Relaxed structures: R-3c AlF3(11-20) on Fm-3m CaO(100)

2 cells of AlF3(11-20) on 6 of CaO(100), with [2-201] along [011]; the film is strained by +3.4% and −3.5% in the plane and −0.5% along its normal. The learned potential PET-MAD placed the film on the substrate, for up to three pairs of terminations. DFT then relaxed up to 6 Å on each side of the interface, with the rest of the substrate held and the rest of the film rigid, and the same atoms of each slab alone.

The interface (32 Al, 48 Ca, 96 F and 48 O atoms), relaxed in r2SCAN+rVV10:
224
Lattice="6.7783 0 0 0 10.1675 0 0 0 51.84" pbc="T T F"
Ca 1.696 1.692 6.583
Ca 5.085 1.692 6.583
O -0.001 3.386 6.614
O 3.389 3.386 6.614
Ca 1.696 5.081 6.583
Ca 5.085 5.081 6.583
O -0.001 6.775 6.614
O 3.389 6.775 6.614
Ca 1.696 8.47 6.583
Ca 5.085 8.47 6.583
O -0.001 10.165 6.614
O 3.389 10.165 6.614
Ca 0.001 3.388 8.949
Ca 3.39 3.388 8.949
Ca 0.001 6.777 8.949
Ca 3.39 6.777 8.949
Ca 0.001 10.166 8.949
Ca 3.39 10.166 8.949
O 1.694 1.694 8.959
O 5.083 1.694 8.959
O 1.694 5.084 8.959
O 5.083 5.084 8.959
O 1.694 8.473 8.959
O 5.083 8.473 8.959
O 0 0 11.341
O 3.389 0 11.341
Ca 1.695 1.695 11.341
Ca 5.084 1.695 11.341
O 0 3.389 11.341
O 3.389 3.389 11.341
Ca 1.695 5.084 11.341
Ca 5.084 5.084 11.341
O 0 6.778 11.341
O 3.389 6.778 11.341
Ca 1.695 8.473 11.341
Ca 5.084 8.473 11.341
Ca 0 0 13.737
Ca 3.389 0 13.737
O 1.695 1.695 13.737
O 5.084 1.695 13.737
Ca 0 3.389 13.737
Ca 3.389 3.389 13.737
O 1.695 5.084 13.737
O 5.084 5.084 13.737
Ca 0 6.778 13.737
Ca 3.389 6.778 13.737
O 1.695 8.473 13.737
O 5.084 8.473 13.737
O 0 0 16.134
O 3.389 0 16.134
Ca 1.695 1.695 16.134
Ca 5.084 1.695 16.134
O 0 3.389 16.134
O 3.389 3.389 16.134
Ca 1.695 5.084 16.134
Ca 5.084 5.084 16.134
O 0 6.778 16.134
O 3.389 6.778 16.134
Ca 1.695 8.473 16.134
Ca 5.084 8.473 16.134
Ca 0 0 18.53
Ca 3.389 0 18.53
O 1.695 1.695 18.53
O 5.084 1.695 18.53
Ca 0 3.389 18.53
Ca 3.389 3.389 18.53
O 1.695 5.084 18.53
O 5.084 5.084 18.53
Ca 0 6.778 18.53
Ca 3.389 6.778 18.53
O 1.695 8.473 18.53
O 5.084 8.473 18.53
Ca 1.684 1.7 20.931
Ca 5.094 1.698 20.918
O 0.004 3.395 20.932
O 3.385 3.384 20.932
Ca 1.705 5.079 20.931
Ca 5.074 5.081 20.918
O 0.005 6.781 20.931
O 3.385 6.787 20.936
Ca 1.695 8.473 20.929
Ca 5.084 8.473 20.923
O 0.004 10.16 20.936
O 3.385 10.166 20.931
Ca 3.393 0.016 23.241
O 5.094 1.675 23.228
O 5.073 5.106 23.228
Ca 6.774 6.764 23.242
Ca 6.767 0.001 23.338
O 1.691 1.69 23.293
Ca 3.404 3.379 23.312
Ca 6.764 3.401 23.312
O 1.699 5.09 23.293
Ca 3.401 6.778 23.339
O 1.695 8.474 23.311
O 5.084 8.474 23.279
F 3.869 2.86 25.716
F 6.297 3.935 25.713
F 3.785 7.241 25.971
F 6.382 9.718 25.96
F 1.697 8.489 26.624
F 1.697 3.405 26.736
Al 3.401 3.398 27.197
Al 6.771 3.409 27.197
Al 3.379 8.334 27.157
Al 0.015 8.637 27.155
F 5.086 8.486 27.688
F 5.086 3.406 27.859
F 0.295 7.058 28.028
F 3.101 9.915 28.029
F 0.316 1.894 28.074
F 3.076 4.911 28.079
F 3.03 2.224 28.467
F 0.361 4.583 28.467
F 2.986 7.39 28.584
F 0.403 9.585 28.582
F 5.097 0.832 29.011
F 5.071 5.981 29.013
Al 3.4 0.811 29.489
Al 0.004 0.875 29.536
Al 3.386 5.934 29.539
Al 6.768 5.996 29.49
F 1.71 0.859 30.041
F 1.68 5.944 30.043
F 6.422 2.345 30.498
F 3.75 4.465 30.5
F 6.417 7.441 30.497
F 3.751 9.533 30.495
F 3.745 1.931 30.894
F 6.42 4.877 30.896
F 3.75 6.998 30.949
F 6.421 9.976 30.945
F 1.695 3.405 31.372
F 1.696 8.49 31.368
Al 0.002 3.404 31.907
Al 3.39 3.405 31.909
Al 0.002 8.488 31.907
Al 3.39 8.489 31.909
F 5.085 3.402 32.443
F 5.085 8.486 32.443
F 0.37 1.924 32.888
F 3.017 4.886 32.886
F 0.37 7.007 32.888
F 3.017 9.97 32.886
F 3.02 2.343 33.312
F 0.367 4.466 33.312
F 3.02 7.427 33.312
F 0.367 9.55 33.312
F 5.085 0.86 33.755
F 5.085 5.944 33.755
Al 0.001 0.863 34.293
Al 3.391 0.862 34.292
Al 0.001 5.947 34.293
Al 3.391 5.946 34.292
F 1.696 0.86 34.828
F 1.696 5.944 34.828
F 6.407 2.345 35.271
F 3.759 4.465 35.273
F 6.407 7.428 35.271
F 3.759 9.549 35.273
F 3.756 1.925 35.697
F 6.409 4.885 35.697
F 3.756 7.008 35.697
F 6.409 9.969 35.697
F 1.696 3.402 36.139
F 1.696 8.485 36.139
Al 0.002 3.404 36.677
Al 3.39 3.405 36.678
Al 0.002 8.488 36.677
Al 3.39 8.489 36.678
F 5.085 3.402 37.212
F 5.085 8.486 37.212
F 0.37 1.924 37.657
F 3.017 4.886 37.656
F 0.37 7.007 37.657
F 3.017 9.97 37.656
F 3.02 2.343 38.082
F 0.367 4.466 38.082
F 3.02 7.427 38.082
F 0.367 9.55 38.082
F 5.085 0.86 38.524
F 5.085 5.944 38.524
Al 0.001 0.863 39.063
Al 3.391 0.862 39.062
Al 0.001 5.947 39.063
Al 3.391 5.946 39.062
F 1.696 0.86 39.597
F 1.696 5.944 39.597
F 6.413 2.337 40.06
F 3.749 4.474 40.066
F 6.413 7.421 40.06
F 3.749 9.558 40.066
F 3.746 1.914 40.476
F 6.42 4.895 40.479
F 3.746 6.998 40.476
F 6.42 9.979 40.479
F 1.692 3.407 40.926
F 1.692 8.491 40.926
Al 3.391 3.373 41.459
Al 6.773 3.436 41.458
Al 3.391 8.456 41.459
Al 6.773 8.52 41.458
F 5.082 3.407 41.968
F 5.082 8.491 41.968
F 0.399 2.011 42.457
F 2.985 4.784 42.477
F 0.399 7.094 42.457
F 2.985 9.867 42.477
F 3.08 2.334 42.928
F 0.307 4.466 42.93
F 3.08 7.417 42.928
F 0.307 9.55 42.93
F 5.079 0.854 43.088
F 5.079 5.938 43.088
Al 3.405 0.795 43.788
Al 6.756 0.929 43.78
Al 3.405 5.878 43.788
Al 6.756 6.013 43.78
F 1.69 0.868 44.31
F 1.69 5.951 44.31
F 3.923 0.126 45.199
F 6.242 1.661 45.164
F 3.923 5.21 45.199
F 6.242 6.745 45.164

The strained slab of R-3c AlF3(11-20) alone (32 Al and 96 F atoms), relaxed in r2SCAN+rVV10:
128
Lattice="6.7783 0 0 0 10.1675 0 0 0 33.6" pbc="T T F"
F 3.934 2.565 7.139
F 3.933 7.649 7.14
F 6.247 9.357 7.148
F 6.25 4.277 7.15
F 1.698 3.402 7.97
F 1.695 8.486 7.969
Al 3.412 3.339 8.492
Al 6.764 3.479 8.492
Al 3.408 8.422 8.492
Al 6.761 8.561 8.491
F 5.088 3.41 9.189
F 5.085 8.489 9.186
F 0.305 1.926 9.339
F 3.084 4.888 9.339
F 0.306 7.009 9.338
F 3.084 9.973 9.338
F 2.989 2.267 9.823
F 0.405 4.546 9.829
F 2.989 7.348 9.823
F 0.404 9.629 9.825
F 5.086 0.863 10.306
F 5.086 5.949 10.311
Al 3.395 0.836 10.812
Al 6.777 0.894 10.812
Al 3.394 5.919 10.813
Al -0.001 5.98 10.813
F 1.697 0.866 11.347
F 1.697 5.95 11.348
F 6.427 2.357 11.792
F 3.749 4.458 11.794
F 6.422 7.44 11.794
F 3.748 9.543 11.793
F 3.752 1.932 12.215
F 6.422 4.886 12.218
F 3.749 7.012 12.219
F 6.423 9.97 12.218
F 1.697 3.411 12.676
F 1.697 8.487 12.676
Al 0.003 3.407 13.207
Al 3.391 3.408 13.209
Al 0.003 8.491 13.207
Al 3.391 8.492 13.209
F 5.087 3.405 13.743
F 5.087 8.489 13.743
F 0.372 1.927 14.188
F 3.019 4.89 14.186
F 0.372 7.011 14.188
F 3.019 9.973 14.186
F 3.021 2.346 14.612
F 0.369 4.47 14.613
F 3.021 7.43 14.612
F 0.369 9.553 14.613
F 5.087 0.863 15.055
F 5.087 5.947 15.055
Al 0.002 0.866 15.594
Al 3.392 0.865 15.592
Al 3.392 5.949 15.592
Al 0.002 5.95 15.594
F 1.698 0.863 16.128
F 1.698 5.947 16.128
F 6.408 2.348 16.571
F 3.761 4.469 16.573
F 6.408 7.432 16.571
F 3.761 9.553 16.573
F 3.758 1.928 16.998
F 6.41 4.888 16.997
F 3.758 7.011 16.998
F 6.41 9.972 16.997
F 1.698 3.405 17.44
F 1.698 8.489 17.44
Al 0.003 3.407 17.977
Al 3.391 3.408 17.979
Al 0.003 8.491 17.977
Al 3.391 8.492 17.979
F 5.087 3.405 18.513
F 5.087 8.489 18.513
F 0.372 1.927 18.958
F 3.019 4.89 18.956
F 0.372 7.011 18.958
F 3.019 9.973 18.956
F 3.021 2.346 19.382
F 0.369 4.47 19.383
F 3.021 7.43 19.382
F 0.369 9.553 19.383
F 5.087 0.863 19.825
F 5.087 5.947 19.825
Al 0.002 0.866 20.363
Al 3.392 0.865 20.362
Al 3.392 5.949 20.362
Al 0.002 5.95 20.363
F 1.698 0.863 20.898
F 1.698 5.947 20.898
F 6.415 2.341 21.361
F 3.75 4.477 21.366
F 6.415 7.425 21.361
F 3.75 9.561 21.366
F 3.747 1.917 21.777
F 6.421 4.899 21.779
F 3.747 7.001 21.777
F 6.421 9.982 21.779
F 1.694 3.411 22.227
F 1.694 8.495 22.227
Al 3.392 3.376 22.76
Al 6.774 3.439 22.758
Al 3.392 8.46 22.76
Al 6.774 8.523 22.758
F 5.083 3.41 23.268
F 5.083 8.494 23.268
F 0.401 2.014 23.757
F 2.986 4.787 23.777
F 0.401 7.098 23.757
F 2.986 9.871 23.777
F 3.082 2.337 24.228
F 0.309 4.469 24.23
F 3.082 7.421 24.228
F 0.309 9.553 24.23
F 5.081 0.858 24.388
F 5.081 5.941 24.388
Al 3.407 0.798 25.088
Al 6.758 0.933 25.081
Al 3.407 5.882 25.088
Al 6.758 6.016 25.081
F 1.692 0.871 25.61
F 1.692 5.955 25.61
F 3.924 0.129 26.499
F 6.244 1.664 26.465
F 3.924 5.213 26.499
F 6.244 6.748 26.465
